Relaxed surfaces of TiSi11N16 (Pm)

Miller indices refer to the conventional cell with roughly a = 7.7 Å, b = 5.9 Å, c = 7.7 Å, beta = 120.0°. A slab's termination, or an adsorbate's site, needn't be the most stable one. Unless it was free, the lattice is the bulk crystal's, which may come from another functional.

A (10-2) slab (48 N, 33 Si and 3 Ti atoms), relaxed in r2SCAN with the first 36 atoms held:
84
Lattice="5.8737 0 0 0 13.3092 0 0 0 26.2693" pbc="T T F"
Si 1.481 2.654 11.086
Si 4.393 2.654 11.086
N 0 8.916 11.169
N 1.482 4.375 11.282
N 4.392 4.375 11.282
N 2.937 8.797 11.298
Si 2.937 10.526 11.508
Si 0 10.603 11.463
N 1.467 11.061 12.298
N 4.407 11.061 12.298
N 1.484 1.887 12.647
N 4.39 1.887 12.647
Ti 0 7.712 12.625
N 1.579 6.72 12.703
N 4.295 6.72 12.703
Si 2.937 7.745 12.678
Si 1.496 5.017 12.887
Si 4.378 5.017 12.887
Si 2.937 1.437 13.507
Si 0 1.459 13.458
N 2.937 4.501 13.724
N 0 4.65 13.707
Si 1.472 12.061 13.727
Si 4.401 12.061 13.727
N 0 13.03 13.734
N 2.937 13.014 13.692
N 0 8.825 14.147
N 2.937 8.79 14.073
Si 1.481 9.277 14.905
Si 4.393 9.277 14.905
N 0 2.229 14.988
N 2.937 2.11 15.117
N 1.482 10.998 15.101
N 4.392 10.998 15.101
Si 2.937 3.839 15.327
Si 0 3.916 15.282
N 0 1.62 7.62
N 2.937 1.481 7.708
Si 2.937 13.178 7.742
N 1.535 12.213 7.884
N 4.339 12.213 7.884
Ti 0 0.106 8.438
Si 2.937 2.884 8.624
Si 0 3.005 8.596
N 1.483 3.972 8.634
N 4.391 3.972 8.634
N 1.476 8.993 8.872
N 4.398 8.993 8.872
Si 1.494 10.838 8.973
Si 4.379 10.838 8.973
N 2.937 6.412 9.638
Si 2.937 8.247 9.609
Si 0 8.26 9.55
N 0 6.413 9.659
Si 1.479 5.359 9.796
Si 4.395 5.359 9.796
N 0 11.245 9.825
N 2.937 11.091 9.897
N 0 2.18 10.235
N 2.937 2.24 10.28
N 1.469 4.312 16.092
N 4.404 4.312 16.092
N 1.475 8.684 16.545
N 4.398 8.684 16.545
Ti 0 1.204 16.629
Si 2.937 1.176 16.629
N 1.56 0.051 16.793
N 4.314 0.051 16.793
Si 1.493 11.587 16.769
Si 4.381 11.587 16.769
Si 2.937 9.045 17.402
Si 0 9.06 17.381
N 2.937 10.821 17.5
N 0 10.854 17.47
N 0 2.748 17.818
N 2.937 2.653 17.758
Si 1.477 3.734 17.762
Si 4.397 3.734 17.762
Si 1.47 6.706 18.586
Si 4.404 6.706 18.586
N 0 7.687 18.569
N 2.937 7.69 18.588
N 1.487 5.126 18.703
N 4.387 5.126 18.703

A (100) slab (32 N, 22 Si and 2 Ti atoms), relaxed in r2SCAN with the first 24 atoms held:
56
Lattice="5.8737 0 0 0 7.6379 0 0 0 26.7881" pbc="T T F"
Si 1.472 2.456 11.229
Si 4.401 2.456 11.229
Si 1.496 5.438 11.627
Si 4.378 5.438 11.627
N 0 6.261 11.987
N 2.937 6.279 12.136
N 1.467 1.036 12.242
N 4.407 1.036 12.242
N 1.482 3.838 12.282
N 4.392 3.838 12.282
Si 0 0.204 12.707
Si 2.937 0.25 12.784
Si 1.481 3.657 14.004
Si 4.393 3.657 14.004
N 0 7.562 14.396
N 2.937 0.054 14.514
N 2.937 2.829 14.498
N 0 2.903 14.462
N 1.484 5.224 14.758
N 4.39 5.224 14.758
Si 0 6.039 15.179
Si 2.937 6.088 15.201
Ti 0 1.39 15.588
Si 2.937 1.443 15.554
N 0 2.969 7.649
N 2.937 6.122 7.845
N 0 6.154 7.812
N 2.937 3.296 7.988
Si 1.462 6.701 8.441
Si 4.412 6.701 8.441
N 1.494 0.759 8.655
N 4.38 0.759 8.655
Si 0 1.663 8.658
Si 2.937 1.807 8.736
Ti 0 4.329 8.715
Si 2.937 4.672 8.886
N 1.549 5.286 9.839
N 4.324 5.286 9.839
N 0 2.505 10.273
N 2.937 2.374 10.398
N 1.573 1.527 16.596
N 4.3 1.527 16.596
N 2.937 6.22 16.934
N 0 6.268 16.908
Si 1.468 6.479 17.886
Si 4.406 6.479 17.886
Si 1.495 1.499 18.348
Si 4.379 1.499 18.348
N 0 2.436 18.711
N 2.937 2.455 18.818
Si 0 4.067 18.763
Si 2.937 4.086 18.769
N 1.462 4.875 18.789
N 4.412 4.875 18.789
N 1.465 0.018 18.992
N 4.409 0.018 18.992

A (30-2) slab (80 N, 55 Si and 5 Ti atoms), relaxed in r2SCAN with the first 41 atoms held:
140
Lattice="5.8737 0 0 0 20.1762 0 0 0 26.4773" pbc="T T F"
N 0 17.874 11.245
N 0 4.304 11.396
N 2.937 17.79 11.369
N 1.579 11.249 11.542
N 4.295 11.249 11.542
N 2.937 4.324 11.57
N 1.482 8.641 12.388
N 4.392 8.641 12.388
N 0 1.717 12.476
N 2.937 1.674 12.461
N 1.484 15.267 12.644
N 4.39 15.267 12.644
Si 0 18.588 12.83
Si 2.937 18.571 12.918
Si 1.496 10.275 12.951
Si 4.378 10.275 12.951
N 1.467 19.519 13.028
N 4.407 19.519 13.028
Si 1.472 1.078 13.204
Si 4.401 1.078 13.204
Ti 0 4.62 13.258
Si 2.937 4.682 13.268
N 2.937 6.421 13.388
N 0 6.5 13.41
Si 0 15.602 13.498
Si 2.937 15.625 13.547
Si 1.481 7.368 13.563
Si 4.393 7.368 13.563
N 0 10.656 13.764
N 2.937 10.572 13.889
N 0 17.263 13.915
N 1.579 4.031 14.061
N 4.295 4.031 14.061
N 2.937 17.283 14.089
N 1.482 1.423 14.907
N 4.392 1.423 14.907
N 2.937 14.633 14.98
N 0 14.675 14.995
N 1.484 8.049 15.163
N 4.39 8.049 15.163
Si 0 11.37 15.349
N 0 20.095 6.907
N 2.937 19.956 7.121
Si 1.472 0.812 7.169
Si 4.401 0.812 7.169
N 1.496 2.374 7.348
N 4.378 2.374 7.348
N 1.507 9.65 7.503
N 4.367 9.65 7.503
N 0 16.471 7.538
N 2.937 16.649 7.582
Si 0 10.096 7.834
Ti 0 18.415 7.915
Si 2.937 18.409 8.044
N 1.491 14.042 8.077
N 4.382 14.042 8.077
Si 1.477 15.805 8.167
Si 4.397 15.805 8.167
Si 2.937 9.868 8.292
Si 1.473 3.431 8.643
Si 4.401 3.431 8.643
Si 2.937 13.254 8.642
N 0 11.668 8.721
Si 0 13.325 8.732
N 0 4.421 8.774
N 2.937 4.414 8.873
N 2.937 11.629 9.046
N 1.51 18.514 8.992
N 4.364 18.514 8.992
N 2.937 8.932 9.903
N 1.502 15.967 9.9
N 4.372 15.967 9.9
N 1.477 2.393 10.119
N 4.397 2.393 10.119
N 0 9.075 10.13
Si 0 5.518 10.183
Si 2.937 5.51 10.273
N 1.46 6.519 10.327
N 4.413 6.519 10.327
Ti 0 11.014 10.466
N 0 13.76 10.531
Si 1.485 17.563 10.474
Si 4.389 17.563 10.474
Si 1.493 8.268 10.616
Si 4.38 8.268 10.616
N 2.937 13.677 10.615
Si 2.937 11.808 10.741
Si 0 2.63 10.991
Si 2.937 2.656 11.031
Si 1.452 14.647 10.993
Si 4.422 14.647 10.993
Si 1.495 3.066 15.467
Si 4.379 3.066 15.467
Si 2.937 11.269 15.481
N 1.476 12.279 15.825
N 4.398 12.279 15.825
Si 1.476 14.235 15.792
Si 4.398 14.235 15.792
Ti 0 17.61 15.907
Si 2.937 17.643 15.865
Si 2.937 8.346 15.994
Si 0 8.409 15.954
N 2.937 19.42 16.124
Si 1.477 0.267 16.217
Si 4.396 0.267 16.217
N 0 19.525 16.174
N 0 3.336 16.318
N 2.937 3.34 16.389
N 0 10.04 16.445
N 1.579 16.845 16.532
N 4.295 16.845 16.532
N 2.937 9.959 16.594
N 2.937 7.354 17.427
N 0 7.572 17.515
N 1.486 14.275 17.468
N 4.388 14.275 17.468
N 1.477 1.366 17.626
N 4.397 1.366 17.626
Si 0 2.333 17.807
Si 1.468 12.663 17.826
Si 4.406 12.663 17.826
Si 2.937 2.338 17.855
Si 1.498 16.057 18.196
Si 4.376 16.057 18.196
Si 2.937 10.058 18.334
Si 1.504 7.5 18.381
Si 4.37 7.5 18.381
Ti 0 10.003 18.366
N 2.937 11.849 18.407
N 0 11.95 18.414
N 0 16.315 18.792
N 1.592 9.164 18.975
N 4.282 9.164 18.975
N 2.937 16.215 18.96
N 0 3.425 19.082
N 2.937 3.414 19.148
Si 0 4.992 19.171
Si 2.937 4.986 19.165
N 1.466 5.976 19.262
N 4.408 5.976 19.262

A (001) slab (32 N, 22 Si and 2 Ti atoms), relaxed in r2SCAN with the first 24 atoms held:
56
Lattice="5.8737 0 0 0 7.7003 0 0 0 26.6647" pbc="T T F"
Si 0 2.385 11.18
Si 2.937 2.474 11.179
Si 2.937 5.469 11.542
Ti 0 5.471 11.605
N 1.579 6.372 12.029
N 4.295 6.372 12.029
N 0 0.967 12.184
N 2.937 1.105 12.243
N 2.937 3.871 12.219
N 0 3.704 12.272
Si 1.496 0.241 12.714
Si 4.378 0.241 12.714
Si 0 3.614 13.982
Si 2.937 3.657 13.95
N 1.482 0.003 14.426
N 4.392 0.003 14.426
N 1.484 2.84 14.475
N 4.39 2.84 14.475
N 0 5.26 14.604
N 2.937 5.254 14.649
Si 1.472 6.098 15.091
Si 4.401 6.098 15.091
Si 1.481 1.4 15.45
Si 4.393 1.4 15.45
N 1.431 3.715 7.84
N 4.442 3.715 7.84
N 1.512 6.592 7.753
N 4.362 6.592 7.753
Si 2.937 7.431 7.798
N 2.937 1.334 8.14
N 0 1.199 8.295
Si 0 7.197 8.313
Si 1.445 2.244 8.525
Si 4.429 2.244 8.525
Si 1.525 5.06 8.72
Si 4.349 5.06 8.72
N 0 5.682 9.557
N 2.937 5.292 9.793
N 1.471 2.384 10.286
N 4.403 2.384 10.286
N 0 1.399 16.351
N 2.937 1.479 16.419
N 1.468 6.196 16.825
N 4.406 6.196 16.825
Si 0 6.377 17.764
Si 2.937 6.477 17.778
Si 2.937 1.509 18.209
Ti 0 1.415 18.294
N 1.586 2.462 18.747
N 4.287 2.462 18.747
Si 1.5 4.072 18.705
Si 4.373 4.072 18.705
N 0 4.808 18.682
N 2.937 4.937 18.735
N 2.937 0.011 18.818
N 0 7.516 18.945
